Relaxed structures from a DFT study of Sn at the coincidence interface of Mo(110) with TiN(001)

They can include metastable forms and reference structures, such as a clean host or a free molecule. Learned potentials proposed many of the starting structures, and made any amorphous part.

A periodic cell (Mo69N40SnTi40), relaxed in r2SCAN with the first 32 atoms held:
150
Lattice="8.1857 0 0 1.819 10.29 0 0 0 22.2019" pbc="T T T"
N 4.09 0.006 18.455
N 6.087 2.063 18.514
N 3.911 8.24 18.514
N 8.182 0.006 18.633
Ti 6.169 0.065 18.627
Ti 4.034 2.012 18.583
Ti 6.021 4.099 18.626
Ti 3.978 6.204 18.626
Ti 5.964 8.291 18.583
Ti 3.829 10.238 18.627
N 2.019 2.012 18.674
Ti 8.172 2.114 18.725
N 4.009 4.093 18.707
N 8.087 4.115 18.713
Ti 1.993 4.153 18.685
N 1.911 6.188 18.713
N 5.989 6.21 18.707
Ti 8.005 6.15 18.685
Ti 1.826 8.189 18.725
N 7.979 8.291 18.674
Mo 4.085 3.926 20.912
Mo 5.914 6.377 20.912
Mo 2.296 1.406 21.02
Mo 7.702 8.897 21.02
Mo 7.676 1.219 21.227
Mo 5.025 1.287 21.184
Mo 6.89 3.856 21.203
Mo 3.109 6.447 21.203
Mo 4.973 9.016 21.184
Mo 2.322 9.084 21.227
Mo 1.296 3.853 21.275
Mo 8.702 6.45 21.275
Mo 4.093 -0.001 1.064
Mo 3.183 2.599 1.111
Mo 5.883 2.572 1.097
Mo 2.309 5.137 1.149
Mo 5.007 5.143 1.095
Mo 4.122 7.714 1.097
Mo 6.825 7.693 1.111
Mo 1.377 0.042 1.157
Mo 0.462 2.547 1.173
Mo 7.701 5.151 1.151
Mo 9.547 7.743 1.171
Mo 8.632 10.249 1.159
Mo 6.818 3.847 3.35
Mo 3.203 6.419 3.348
Mo 5.907 6.427 3.347
Mo 8.646 6.428 3.347
Mo 7.715 9.006 3.345
Mo 2.297 1.274 3.35
Mo 5.006 1.282 3.355
Mo 7.726 1.279 3.371
Mo 1.376 3.841 3.359
Mo 4.102 3.854 3.364
Mo 2.294 9.004 3.353
Mo 5.02 8.99 3.363
Mo 7.713 5.092 5.512
Mo 1.39 7.749 5.503
Mo 0.475 2.538 5.573
Mo 3.212 2.557 5.595
Mo 5.913 2.55 5.579
Mo 2.283 5.136 5.582
Mo 5.011 5.124 5.585
Mo 4.114 7.71 5.563
Mo 6.833 7.694 5.618
Mo 3.199 10.28 5.591
Mo 5.917 10.283 5.571
Mo 8.638 10.281 5.597
Mo 2.297 1.244 7.796
Mo 7.746 1.239 7.811
Mo 1.398 3.73 7.807
Mo 4.124 3.861 7.834
Mo 6.921 3.856 7.793
Mo 3.208 6.38 7.768
Mo 5.873 6.396 7.839
Sn 8.688 6.429 7.763
Mo 4.966 8.944 7.844
Mo 2.265 8.984 7.817
Mo 7.678 9.044 7.814
Mo 5.049 1.334 7.852
Mo 6.391 0.151 9.988
Mo 3.73 2.044 10.037
Mo 8.357 2.426 10.002
Mo 3.586 10.144 9.973
Mo 5.733 4.067 10.09
Mo 2.236 4.488 10.082
Mo 4.269 6.306 10.087
Mo 1.628 7.865 10.063
Mo 6.219 8.326 10.061
Mo 7.728 5.936 10.204
Ti 4.074 0.026 12.078
Ti 8.171 0.017 12.109
Ti 1.984 2.092 12.13
Ti 6.08 2.072 12.125
Ti 3.897 8.259 12.141
N 2.017 0.015 12.179
N 6.14 0.027 12.182
N 4.017 2.066 12.209
N 8.138 2.086 12.195
Ti 3.981 4.144 12.197
Ti 8.086 4.128 12.169
Ti 1.898 6.192 12.2
Ti 5.985 6.193 12.223
N 1.84 8.24 12.211
Ti 7.984 8.245 12.16
N 5.953 8.274 12.232
N 6.02 4.108 12.264
N 1.946 4.151 12.269
N 3.949 6.215 12.266
N 8.023 6.175 12.286
Ti 2.027 0.014 14.287
N 4.081 0.018 14.256
Ti 6.136 0.024 14.287
N 8.174 0.017 14.289
N 1.988 2.073 14.316
Ti 4.031 2.063 14.305
N 6.084 2.07 14.284
Ti 8.134 2.076 14.297
Ti 6.032 4.116 14.348
Ti 8.03 6.181 14.344
Ti 1.85 8.249 14.313
N 7.993 8.249 14.325
N 3.898 8.252 14.295
Ti 5.95 8.264 14.315
Ti 1.949 4.134 14.364
N 3.989 4.13 14.357
N 8.083 4.129 14.353
N 1.899 6.191 14.357
Ti 3.948 6.199 14.351
N 5.991 6.19 14.368
Ti 4.085 0.013 16.442
N 6.136 0.011 16.449
N 2.035 0.012 16.45
Ti 8.179 0.011 16.489
Ti 1.982 2.062 16.509
N 4.039 2.067 16.454
Ti 6.098 2.059 16.46
N 8.136 2.065 16.484
N 1.945 4.125 16.53
Ti 3.988 4.12 16.535
N 6.044 4.127 16.499
Ti 8.095 4.115 16.523
Ti 1.894 6.194 16.516
N 3.946 6.185 16.5
Ti 6.003 6.189 16.539
N 8.045 6.188 16.526
N 1.854 8.249 16.49
N 5.951 8.246 16.457
Ti 3.892 8.253 16.46
Ti 8.008 8.253 16.511

A slab (Mo69N40SnTi40), relaxed in r2SCAN with the first 32 atoms held:
150
Lattice="8.1857 0 0 1.819 10.29 0 0 0 33.25" pbc="T T F"
N 4.089 0.005 12.863
N 6.086 2.062 12.922
N 3.911 8.238 12.922
N 8.182 0.005 13.041
Ti 6.168 0.064 13.035
Ti 4.034 2.011 12.991
Ti 6.02 4.098 13.034
Ti 3.977 6.202 13.034
Ti 5.963 8.289 12.991
Ti 3.829 10.236 13.035
N 2.019 2.01 13.082
Ti 8.172 2.113 13.133
N 4.009 4.092 13.115
N 8.086 4.113 13.121
Ti 1.993 4.152 13.093
Ti 8.005 6.148 13.093
N 1.911 6.187 13.121
N 5.988 6.208 13.115
Ti 1.825 8.187 13.133
N 7.979 8.29 13.082
Mo 4.084 3.924 15.32
Mo 5.913 6.376 15.32
Mo 2.296 1.404 15.428
Mo 7.701 8.896 15.428
Mo 7.676 1.217 15.636
Mo 5.024 1.285 15.592
Mo 6.889 3.854 15.612
Mo 3.108 6.446 15.612
Mo 4.973 9.015 15.592
Mo 2.321 9.083 15.636
Mo 1.295 3.851 15.683
Mo 8.702 6.449 15.683
N 2.042 0.005 6.498
N 6.136 0.005 6.498
N 4.043 2.067 6.505
N 8.138 2.067 6.509
N 1.952 4.123 6.532
N 6.045 4.124 6.524
N 3.952 6.176 6.524
N 8.045 6.177 6.532
N 1.859 8.233 6.509
N 5.954 8.233 6.505
Ti 4.089 0.005 6.669
Ti 8.182 0.005 6.69
Ti 1.997 2.068 6.703
Ti 6.091 2.069 6.685
Ti 3.998 4.125 6.712
Ti 8.091 4.125 6.714
Ti 1.906 6.175 6.714
Ti 5.999 6.175 6.712
Ti 3.906 8.23 6.685
Ti 8 8.232 6.703
Ti 2.038 0.005 8.713
N 4.089 0.005 8.677
Ti 6.14 0.005 8.713
N 8.182 0.005 8.716
N 1.997 2.065 8.735
Ti 4.042 2.066 8.722
N 6.092 2.065 8.701
Ti 8.14 2.064 8.722
Ti 1.952 4.121 8.746
Ti 6.044 4.125 8.739
N 8.092 4.122 8.747
N 1.906 6.178 8.746
Ti 3.953 6.175 8.739
Ti 8.045 6.179 8.746
Ti 1.857 8.236 8.722
N 3.905 8.235 8.701
Ti 5.956 8.234 8.722
N 8.001 8.235 8.735
N 3.998 4.122 8.751
N 6 6.178 8.752
Ti 4.089 0.005 10.83
Ti 6.102 2.06 10.843
Ti 3.895 8.24 10.843
N 2.038 0.005 10.871
N 6.14 0.005 10.871
Ti 8.182 0.005 10.862
Ti 1.989 2.057 10.879
N 4.042 2.064 10.872
N 8.141 2.062 10.904
N 1.95 4.12 10.931
Ti 3.994 4.117 10.908
N 6.047 4.124 10.903
Ti 8.098 4.114 10.885
Ti 1.9 6.186 10.885
N 3.951 6.176 10.903
Ti 6.003 6.183 10.909
N 8.047 6.18 10.932
N 1.856 8.238 10.905
N 5.956 8.236 10.872
Ti 8.008 8.243 10.879
Mo 4.09 0.001 17.674
Mo 3.181 2.6 17.728
Mo 5.881 2.578 17.709
Mo 4.998 5.148 17.71
Mo 4.116 7.715 17.713
Mo 6.822 7.694 17.734
Mo 1.37 0.042 17.776
Mo 0.461 2.549 17.793
Mo 2.299 5.141 17.768
Mo 7.695 5.154 17.768
Mo 9.54 7.745 17.788
Mo 8.633 10.252 17.776
Mo 2.293 1.275 19.972
Mo 5.002 1.286 19.971
Mo 7.716 1.291 19.981
Mo 1.363 3.853 19.975
Mo 4.096 3.853 19.967
Mo 6.817 3.867 19.966
Mo 3.186 6.429 19.976
Mo 5.897 6.438 19.972
Mo 8.647 6.428 19.985
Mo 2.287 9.002 19.986
Mo 5.003 9.004 19.979
Mo 7.71 9.005 19.976
Mo 1.359 0.002 22.215
Mo 0.459 2.573 22.193
Mo 3.183 2.565 22.205
Mo 5.895 2.554 22.207
Mo 5.006 5.139 22.194
Mo 7.726 5.137 22.187
Mo 2.284 5.16 22.215
Mo 1.368 7.721 22.208
Mo 4.104 7.737 22.222
Mo 6.832 7.71 22.187
Mo 5.898 10.276 22.234
Mo 8.646 10.288 22.204
Mo 7.72 1.29 24.425
Mo 1.38 3.841 24.432
Mo 4.103 3.858 24.433
Mo 6.834 3.851 24.436
Mo 3.173 6.43 24.446
Mo 5.873 6.429 24.383
Mo 7.736 9.037 24.394
Mo 2.281 1.267 24.463
Mo 4.995 1.301 24.462
Mo 8.618 6.454 24.459
Mo 2.308 8.98 24.458
Mo 5.039 8.985 24.451
Mo 3.192 2.631 26.537
Mo 5.93 2.667 26.518
Mo 2.311 5.08 26.53
Mo 7.782 5.118 26.501
Mo 5.024 5.165 26.522
Mo 1.378 7.669 26.477
Mo 8.709 10.268 26.548
Mo 1.136 0.074 26.582
Mo 0.48 2.526 26.598
Sn 6.668 7.823 26.814

A slab (Mo69N40SnTi40), relaxed in r2SCAN with the first 32 atoms held:
150
Lattice="8.1857 0 0 1.819 10.29 0 0 0 33.25" pbc="T T F"
N 4.089 0.005 12.863
N 6.086 2.062 12.922
N 3.911 8.238 12.922
N 8.182 0.005 13.041
Ti 6.168 0.064 13.035
Ti 4.034 2.011 12.991
Ti 6.02 4.098 13.034
Ti 3.977 6.202 13.034
Ti 5.963 8.289 12.991
Ti 3.829 10.236 13.035
N 2.019 2.01 13.082
Ti 8.172 2.113 13.133
N 4.009 4.092 13.115
N 8.086 4.113 13.121
Ti 1.993 4.152 13.093
Ti 8.005 6.148 13.093
N 1.911 6.187 13.121
N 5.988 6.208 13.115
Ti 1.825 8.187 13.133
N 7.979 8.29 13.082
Mo 4.084 3.924 15.32
Mo 5.913 6.376 15.32
Mo 2.296 1.404 15.428
Mo 7.701 8.896 15.428
Mo 7.676 1.217 15.636
Mo 5.024 1.285 15.592
Mo 6.889 3.854 15.612
Mo 3.108 6.446 15.612
Mo 4.973 9.015 15.592
Mo 2.321 9.083 15.636
Mo 1.295 3.851 15.683
Mo 8.702 6.449 15.683
N 2.042 0.005 6.498
N 6.136 0.005 6.498
N 4.043 2.067 6.505
N 8.138 2.067 6.509
N 1.952 4.123 6.532
N 6.045 4.124 6.524
N 3.952 6.176 6.524
N 8.045 6.177 6.532
N 1.859 8.233 6.509
N 5.954 8.233 6.505
Ti 4.089 0.005 6.669
Ti 8.182 0.005 6.69
Ti 1.997 2.068 6.702
Ti 6.091 2.07 6.685
Ti 3.998 4.125 6.712
Ti 8.091 4.125 6.714
Ti 1.906 6.175 6.714
Ti 5.999 6.176 6.712
Ti 3.906 8.231 6.685
Ti 8 8.232 6.702
Ti 2.038 0.005 8.713
N 4.089 0.005 8.676
Ti 6.14 0.005 8.713
N 8.182 0.005 8.716
N 1.997 2.065 8.735
Ti 4.042 2.066 8.722
N 6.092 2.065 8.701
Ti 8.14 2.064 8.722
Ti 1.952 4.121 8.746
Ti 6.044 4.125 8.739
N 8.092 4.122 8.747
N 1.906 6.178 8.747
Ti 3.953 6.175 8.739
Ti 8.045 6.179 8.746
Ti 1.857 8.236 8.722
N 3.906 8.235 8.701
Ti 5.955 8.234 8.722
N 8.001 8.235 8.735
N 3.998 4.122 8.751
N 6 6.178 8.751
Ti 4.089 0.005 10.83
Ti 6.102 2.06 10.843
Ti 3.895 8.24 10.843
N 2.038 0.005 10.872
N 6.14 0.005 10.872
Ti 8.182 0.005 10.861
Ti 1.989 2.057 10.879
N 4.042 2.064 10.872
N 8.141 2.062 10.904
N 1.951 4.12 10.932
Ti 3.994 4.117 10.908
N 6.046 4.125 10.903
Ti 8.098 4.114 10.885
Ti 1.9 6.187 10.885
N 3.951 6.176 10.903
Ti 6.003 6.183 10.907
N 8.047 6.18 10.932
N 1.856 8.238 10.904
N 5.956 8.236 10.872
Ti 8.008 8.243 10.879
Mo 4.089 0.006 17.671
Mo 3.175 2.604 17.731
Mo 5.881 2.583 17.71
Mo 4.999 5.151 17.713
Mo 4.118 7.718 17.713
Mo 6.821 7.697 17.727
Mo 1.366 0.046 17.779
Mo 0.457 2.553 17.785
Mo 2.301 5.143 17.771
Mo 7.697 5.156 17.773
Mo 9.54 7.747 17.788
Mo 8.63 10.254 17.783
Mo 2.287 1.283 19.968
Mo 4.992 1.296 19.98
Mo 7.709 1.294 19.983
Mo 1.356 3.863 19.988
Mo 4.104 3.856 19.975
Mo 6.816 3.861 19.977
Mo 3.181 6.434 19.968
Mo 5.899 6.436 19.976
Mo 8.633 6.443 19.978
Mo 2.288 9 19.985
Mo 5.006 9.002 19.974
Mo 7.708 9.017 19.964
Mo 1.364 0.014 22.2
Mo 4.102 0.013 22.228
Mo 6.823 -0.001 22.196
Mo 3.174 2.584 22.195
Mo 5.902 2.562 22.227
Mo 8.633 2.573 22.215
Mo 4.99 5.142 22.198
Mo 7.705 5.134 22.21
Mo 2.271 5.154 22.183
Mo 4.108 7.735 22.209
Mo 6.821 7.722 22.214
Mo 9.539 7.72 22.2
Mo 2.284 1.274 24.438
Mo 5 1.28 24.403
Mo 7.713 1.299 24.45
Mo 4.085 3.841 24.401
Mo 1.347 3.865 24.392
Mo 3.209 6.434 24.44
Mo 5.926 6.435 24.436
Mo 8.653 6.43 24.425
Mo 2.275 9.011 24.394
Mo 6.787 3.861 24.486
Mo 4.998 9.032 24.468
Mo 7.695 9.017 24.459
Mo 3.028 2.709 26.543
Mo 2.287 5.165 26.529
Mo 7.873 5.168 26.506
Mo 6.779 7.627 26.523
Mo 3.996 7.745 26.495
Mo 1.276 0.032 26.563
Mo 0.58 2.58 26.563
Mo 9.511 7.784 26.563
Mo 8.838 10.167 26.574
Sn 5.11 5.02 26.968

A slab (Mo69N40SnTi40), relaxed in r2SCAN with the first 32 atoms held:
150
Lattice="8.1857 0 0 1.819 10.29 0 0 0 33.25" pbc="T T F"
N 4.089 0.005 12.863
N 6.086 2.062 12.922
N 3.911 8.238 12.922
N 8.182 0.005 13.041
Ti 6.168 0.064 13.035
Ti 4.034 2.011 12.991
Ti 6.02 4.098 13.034
Ti 3.977 6.202 13.034
Ti 5.963 8.289 12.991
Ti 3.829 10.236 13.035
N 2.019 2.01 13.082
Ti 8.172 2.113 13.133
N 4.009 4.092 13.115
N 8.086 4.113 13.121
Ti 1.993 4.152 13.093
Ti 8.005 6.148 13.093
N 1.911 6.187 13.121
N 5.988 6.208 13.115
Ti 1.825 8.187 13.133
N 7.979 8.29 13.082
Mo 4.084 3.924 15.32
Mo 5.913 6.376 15.32
Mo 2.296 1.404 15.428
Mo 7.701 8.896 15.428
Mo 7.676 1.217 15.636
Mo 5.024 1.285 15.592
Mo 6.889 3.854 15.612
Mo 3.108 6.446 15.612
Mo 4.973 9.015 15.592
Mo 2.321 9.083 15.636
Mo 1.295 3.851 15.683
Mo 8.702 6.449 15.683
N 2.042 0.006 6.498
N 6.136 0.005 6.498
N 4.043 2.067 6.505
N 8.138 2.067 6.509
N 1.952 4.123 6.532
N 6.045 4.125 6.524
N 3.953 6.176 6.523
N 8.046 6.177 6.532
N 1.86 8.233 6.509
N 5.954 8.234 6.504
Ti 4.089 0.005 6.669
Ti 8.182 0.005 6.689
Ti 1.997 2.068 6.702
Ti 6.091 2.07 6.685
Ti 3.998 4.125 6.712
Ti 8.091 4.125 6.714
Ti 1.907 6.175 6.714
Ti 6 6.176 6.712
Ti 3.907 8.231 6.685
Ti 8.001 8.232 6.702
Ti 2.038 0.005 8.713
N 4.089 0.005 8.676
Ti 6.14 0.006 8.712
N 8.182 0.005 8.716
N 1.996 2.065 8.735
Ti 4.042 2.066 8.722
N 6.092 2.065 8.701
Ti 8.14 2.064 8.722
Ti 1.953 4.121 8.746
Ti 6.044 4.125 8.74
N 8.092 4.122 8.747
N 1.906 6.178 8.747
Ti 3.953 6.175 8.739
Ti 8.045 6.18 8.746
Ti 1.857 8.236 8.722
N 3.906 8.236 8.701
Ti 5.955 8.235 8.722
N 8.001 8.236 8.735
N 3.998 4.122 8.751
N 6 6.178 8.751
Ti 4.089 0.005 10.83
Ti 6.102 2.06 10.843
Ti 3.895 8.24 10.843
N 2.037 0.005 10.872
N 6.14 0.005 10.871
Ti 8.181 0.005 10.861
Ti 1.989 2.057 10.879
N 4.041 2.064 10.872
N 8.141 2.063 10.905
N 1.951 4.121 10.932
Ti 3.995 4.117 10.909
N 6.047 4.125 10.904
Ti 8.098 4.114 10.884
Ti 1.9 6.187 10.884
N 3.951 6.176 10.903
Ti 6.003 6.183 10.908
N 8.047 6.18 10.932
N 1.856 8.238 10.904
N 5.956 8.236 10.872
Ti 8.008 8.243 10.878
Mo 4.09 0.005 17.678
Mo 3.176 2.604 17.729
Mo 5.88 2.583 17.712
Mo 5 5.151 17.715
Mo 4.121 7.718 17.71
Mo 6.822 7.699 17.727
Mo 1.364 0.046 17.779
Mo 0.46 2.553 17.787
Mo 2.304 5.143 17.772
Mo 7.696 5.156 17.771
Mo 9.538 7.747 17.788
Mo 8.63 10.257 17.775
Mo 2.293 1.293 19.971
Mo 4.993 1.294 19.971
Mo 7.708 1.299 19.988
Mo 1.354 3.866 19.985
Mo 4.108 3.857 19.977
Mo 6.819 3.866 19.981
Mo 3.179 6.436 19.971
Mo 5.902 6.436 19.974
Mo 8.639 6.442 19.983
Mo 2.294 9.009 19.975
Mo 5.002 9.006 19.969
Mo 7.712 9.013 19.972
Mo 1.36 0.008 22.197
Mo 4.107 0.022 22.216
Mo 6.832 0.006 22.195
Mo 0.457 2.575 22.209
Mo 3.17 2.588 22.202
Mo 5.903 2.571 22.232
Mo 2.275 5.149 22.194
Mo 4.992 5.148 22.199
Mo 7.704 5.132 22.207
Mo 4.107 7.728 22.207
Mo 6.816 7.728 22.206
Mo 9.54 7.718 22.198
Mo 2.291 1.278 24.422
Mo 5 1.294 24.415
Mo 7.714 1.303 24.447
Mo 1.333 3.892 24.429
Mo 4.119 3.852 24.438
Mo 6.801 3.851 24.442
Mo 3.178 6.444 24.414
Mo 8.641 6.464 24.414
Mo 2.279 9.005 24.402
Mo 7.706 9.042 24.435
Mo 5.939 6.433 24.467
Mo 4.998 9.023 24.457
Mo 3.032 2.642 26.539
Mo 2.371 5.081 26.547
Mo 4.936 5.282 26.53
Mo 4.039 7.67 26.52
Mo 6.76 7.866 26.48
Mo 0.634 2.545 26.554
Mo 9.497 7.718 26.58
Mo 8.85 10.131 26.59
Mo 3.068 10.287 26.572
Sn 7.751 5.239 27.014

A slab (Mo70N40SnTi40), relaxed in r2SCAN with the first 32 atoms held:
151
Lattice="8.1857 0 0 1.819 10.29 0 0 0 33.25" pbc="T T F"
N 4.089 0.005 12.863
N 6.086 2.062 12.922
N 3.911 8.238 12.922
N 8.182 0.005 13.041
Ti 6.168 0.064 13.035
Ti 4.034 2.011 12.991
Ti 6.02 4.098 13.034
Ti 3.977 6.202 13.034
Ti 5.963 8.289 12.991
Ti 3.829 10.236 13.035
N 2.019 2.01 13.082
Ti 8.172 2.113 13.133
N 4.009 4.092 13.115
N 8.086 4.113 13.121
Ti 1.993 4.152 13.093
Ti 8.005 6.148 13.093
N 1.911 6.187 13.121
N 5.988 6.208 13.115
Ti 1.825 8.187 13.133
N 7.979 8.29 13.082
Mo 4.084 3.924 15.32
Mo 5.913 6.376 15.32
Mo 2.296 1.404 15.428
Mo 7.701 8.896 15.428
Mo 7.676 1.217 15.636
Mo 5.024 1.285 15.592
Mo 6.889 3.854 15.612
Mo 3.108 6.446 15.612
Mo 4.973 9.015 15.592
Mo 2.321 9.083 15.636
Mo 1.295 3.851 15.683
Mo 8.702 6.449 15.683
Sn 6.042 4.146 4.43
N 2.041 0.009 6.508
N 6.135 0.003 6.5
N 1.952 4.125 6.514
N 1.859 8.234 6.518
N 5.952 8.238 6.503
Ti 6.091 2.033 6.609
N 4.035 2.055 6.556
N 8.146 2.053 6.556
Ti 3.962 4.128 6.624
N 6.044 4.125 6.643
Ti 8.126 4.128 6.636
N 3.942 6.193 6.576
Ti 5.995 6.215 6.614
N 8.052 6.192 6.585
Ti 0.001 0.006 6.692
Ti 4.082 0.004 6.675
Ti 1.996 2.066 6.703
Ti 1.905 6.181 6.716
Ti 3.9 8.234 6.688
Ti 8.005 8.238 6.707
Ti 2.039 0.007 8.722
N 4.088 0.007 8.681
Ti 6.137 0.009 8.721
N 8.181 0.007 8.716
N 1.996 2.067 8.734
Ti 4.05 2.071 8.721
N 6.091 2.068 8.678
Ti 8.13 2.072 8.724
N 4.001 4.123 8.718
Ti 6.044 4.125 8.708
N 8.088 4.124 8.717
N 1.906 6.178 8.746
Ti 3.962 6.171 8.743
N 5.999 6.176 8.718
Ti 8.036 6.175 8.746
Ti 1.856 8.235 8.731
N 3.905 8.235 8.702
Ti 5.958 8.232 8.73
N 8.001 8.234 8.738
Ti 1.952 4.122 8.766
Ti 4.087 0.006 10.827
Ti 3.895 8.239 10.841
N 2.038 0.005 10.874
N 6.14 0.007 10.874
Ti 8.183 0.007 10.86
Ti 1.99 2.058 10.872
N 4.043 2.066 10.875
Ti 6.102 2.06 10.852
N 8.14 2.064 10.909
N 1.951 4.121 10.935
Ti 3.994 4.117 10.921
N 6.047 4.124 10.89
Ti 8.1 4.114 10.891
Ti 1.899 6.186 10.875
N 3.953 6.174 10.907
Ti 6.004 6.18 10.934
N 8.046 6.179 10.936
N 1.857 8.238 10.907
N 5.956 8.233 10.872
Ti 8.008 8.243 10.871
Mo 4.089 0.005 17.676
Mo 3.177 2.601 17.726
Mo 5.879 2.58 17.711
Mo 4.999 5.151 17.71
Mo 4.118 7.721 17.711
Mo 6.82 7.702 17.726
Mo 1.367 0.046 17.778
Mo 0.46 2.552 17.788
Mo 2.304 5.144 17.766
Mo 7.693 5.157 17.766
Mo 9.537 7.75 17.789
Mo 8.631 10.256 17.778
Mo 2.295 1.282 19.976
Mo 4.995 1.295 19.977
Mo 7.707 1.291 19.986
Mo 1.358 3.858 19.975
Mo 4.102 3.861 19.971
Mo 6.817 3.866 19.972
Mo 3.181 6.437 19.972
Mo 5.896 6.442 19.971
Mo 8.64 6.445 19.974
Mo 2.291 9.012 19.985
Mo 5.003 9.007 19.978
Mo 7.703 9.021 19.976
Mo 1.356 0.012 22.209
Mo 4.09 0.007 22.249
Mo 6.824 0.002 22.208
Mo 0.463 2.579 22.198
Mo 3.176 2.586 22.209
Mo 5.884 2.558 22.21
Mo 7.72 5.141 22.183
Mo 2.279 5.164 22.183
Mo 4.999 5.152 22.195
Mo 4.114 7.746 22.21
Mo 6.823 7.718 22.209
Mo 9.536 7.725 22.198
Mo 2.283 1.274 24.447
Mo 7.694 1.316 24.428
Mo 1.34 3.869 24.418
Mo 4.106 3.858 24.436
Mo 6.826 3.878 24.382
Mo 3.173 6.427 24.383
Mo 5.892 6.447 24.438
Mo 8.659 6.437 24.418
Mo 2.306 8.989 24.428
Mo 7.716 9.031 24.447
Mo 4.993 1.315 24.472
Mo 5.006 8.99 24.473
Mo 3.044 2.581 26.509
Mo 8.611 2.618 26.515
Mo 1.389 7.689 26.515
Mo 6.954 7.729 26.509
Mo 1.167 0.11 26.577
Mo 2.334 5.093 26.559
Mo 7.665 5.217 26.559
Mo 8.834 10.194 26.578
Mo 5.409 4.022 26.748
Mo 4.59 6.291 26.749

A slab (Mo69N40SnTi40), relaxed in r2SCAN with the first 32 atoms held:
150
Lattice="8.1857 0 0 1.819 10.29 0 0 0 33.25" pbc="T T F"
N 4.089 0.005 12.863
N 6.086 2.062 12.922
N 3.911 8.238 12.922
N 8.182 0.005 13.041
Ti 6.168 0.064 13.035
Ti 4.034 2.011 12.991
Ti 6.02 4.098 13.034
Ti 3.977 6.202 13.034
Ti 5.963 8.289 12.991
Ti 3.829 10.236 13.035
N 2.019 2.01 13.082
Ti 8.172 2.113 13.133
N 4.009 4.092 13.115
N 8.086 4.113 13.121
Ti 1.993 4.152 13.093
Ti 8.005 6.148 13.093
N 1.911 6.187 13.121
N 5.988 6.208 13.115
Ti 1.825 8.187 13.133
N 7.979 8.29 13.082
Mo 4.084 3.924 15.32
Mo 5.913 6.376 15.32
Mo 2.296 1.404 15.428
Mo 7.701 8.896 15.428
Mo 7.676 1.217 15.636
Mo 5.024 1.285 15.592
Mo 6.889 3.854 15.612
Mo 3.108 6.446 15.612
Mo 4.973 9.015 15.592
Mo 2.321 9.083 15.636
Mo 1.295 3.851 15.683
Mo 8.702 6.449 15.683
N 2.042 0.005 6.499
N 6.136 0.005 6.499
N 4.043 2.067 6.506
N 8.138 2.067 6.509
N 1.952 4.123 6.532
N 6.045 4.124 6.524
N 3.952 6.176 6.524
N 8.045 6.177 6.532
N 1.859 8.233 6.509
N 5.954 8.233 6.505
Ti 4.089 0.005 6.669
Ti 8.182 0.005 6.69
Ti 1.997 2.068 6.703
Ti 6.091 2.07 6.686
Ti 3.998 4.124 6.713
Ti 8.091 4.125 6.714
Ti 1.906 6.175 6.714
Ti 5.999 6.175 6.713
Ti 3.906 8.231 6.685
Ti 8 8.232 6.703
Ti 2.038 0.005 8.714
N 4.089 0.005 8.676
Ti 6.14 0.005 8.714
N 8.182 0.005 8.716
N 1.997 2.065 8.735
Ti 4.042 2.066 8.723
N 6.092 2.065 8.701
Ti 8.14 2.064 8.722
Ti 1.952 4.121 8.746
Ti 6.044 4.125 8.739
N 8.091 4.122 8.747
N 1.906 6.178 8.746
Ti 3.953 6.175 8.74
Ti 8.045 6.179 8.747
Ti 1.857 8.236 8.721
N 3.906 8.235 8.701
Ti 5.956 8.234 8.722
N 8.001 8.235 8.735
N 3.998 4.122 8.752
N 6 6.178 8.752
Ti 4.089 0.005 10.83
Ti 6.102 2.06 10.843
Ti 3.895 8.24 10.843
N 2.038 0.004 10.872
N 6.14 0.005 10.872
Ti 8.182 0.005 10.861
Ti 1.989 2.057 10.879
N 4.042 2.064 10.872
N 8.141 2.062 10.905
N 1.95 4.12 10.931
Ti 3.994 4.117 10.908
N 6.046 4.124 10.903
Ti 8.098 4.114 10.886
Ti 1.9 6.187 10.886
N 3.951 6.176 10.903
Ti 6.003 6.183 10.909
N 8.047 6.18 10.932
N 1.856 8.238 10.904
N 5.956 8.236 10.872
Ti 8.008 8.243 10.88
Mo 4.09 0.005 17.676
Mo 3.174 2.603 17.725
Mo 5.878 2.579 17.714
Mo 5.002 5.148 17.714
Mo 4.118 7.719 17.709
Mo 6.817 7.702 17.73
Mo 1.371 0.044 17.782
Mo 0.453 2.553 17.791
Mo 2.303 5.141 17.766
Mo 7.695 5.157 17.765
Mo 9.537 7.751 17.787
Mo 8.63 10.254 17.778
Mo 2.292 1.283 19.969
Mo 4.994 1.296 19.974
Mo 7.707 1.286 19.981
Mo 1.359 3.854 19.988
Mo 4.095 3.862 19.972
Mo 6.808 3.859 19.977
Mo 3.184 6.439 19.965
Mo 5.896 6.438 19.975
Mo 8.636 6.44 19.966
Mo 2.286 9.013 19.993
Mo 5.009 9.013 19.984
Mo 7.705 9.013 19.972
Mo 1.363 0.014 22.191
Mo 6.808 0.011 22.214
Mo 0.457 2.583 22.186
Mo 3.192 2.573 22.226
Mo 5.892 2.556 22.208
Mo 7.71 5.141 22.197
Mo 2.263 5.173 22.175
Mo 4.991 5.154 22.195
Mo 4.117 7.745 22.211
Mo 6.829 7.706 22.203
Mo 9.547 7.714 22.186
Mo 4.086 0.001 22.252
Mo 2.224 1.312 24.411
Mo 7.769 1.283 24.405
Mo 1.322 3.879 24.403
Mo 4.053 3.929 24.402
Mo 6.807 3.855 24.391
Mo 3.166 6.448 24.383
Mo 8.651 6.426 24.406
Mo 7.76 8.945 24.422
Mo 2.316 8.987 24.41
Mo 5.876 6.44 24.455
Mo 5 9.001 24.451
Sn 5.005 1.292 24.915
Mo 7.004 7.708 26.527
Mo 1.219 0.123 26.598
Mo 8.636 2.591 26.572
Mo 2.942 2.682 26.571
Mo 2.31 5.13 26.559
Mo 7.672 5.241 26.559
Mo 1.405 7.727 26.562
Mo 8.915 10.154 26.623
Mo 5.36 4.112 26.747
Mo 4.594 6.364 26.772
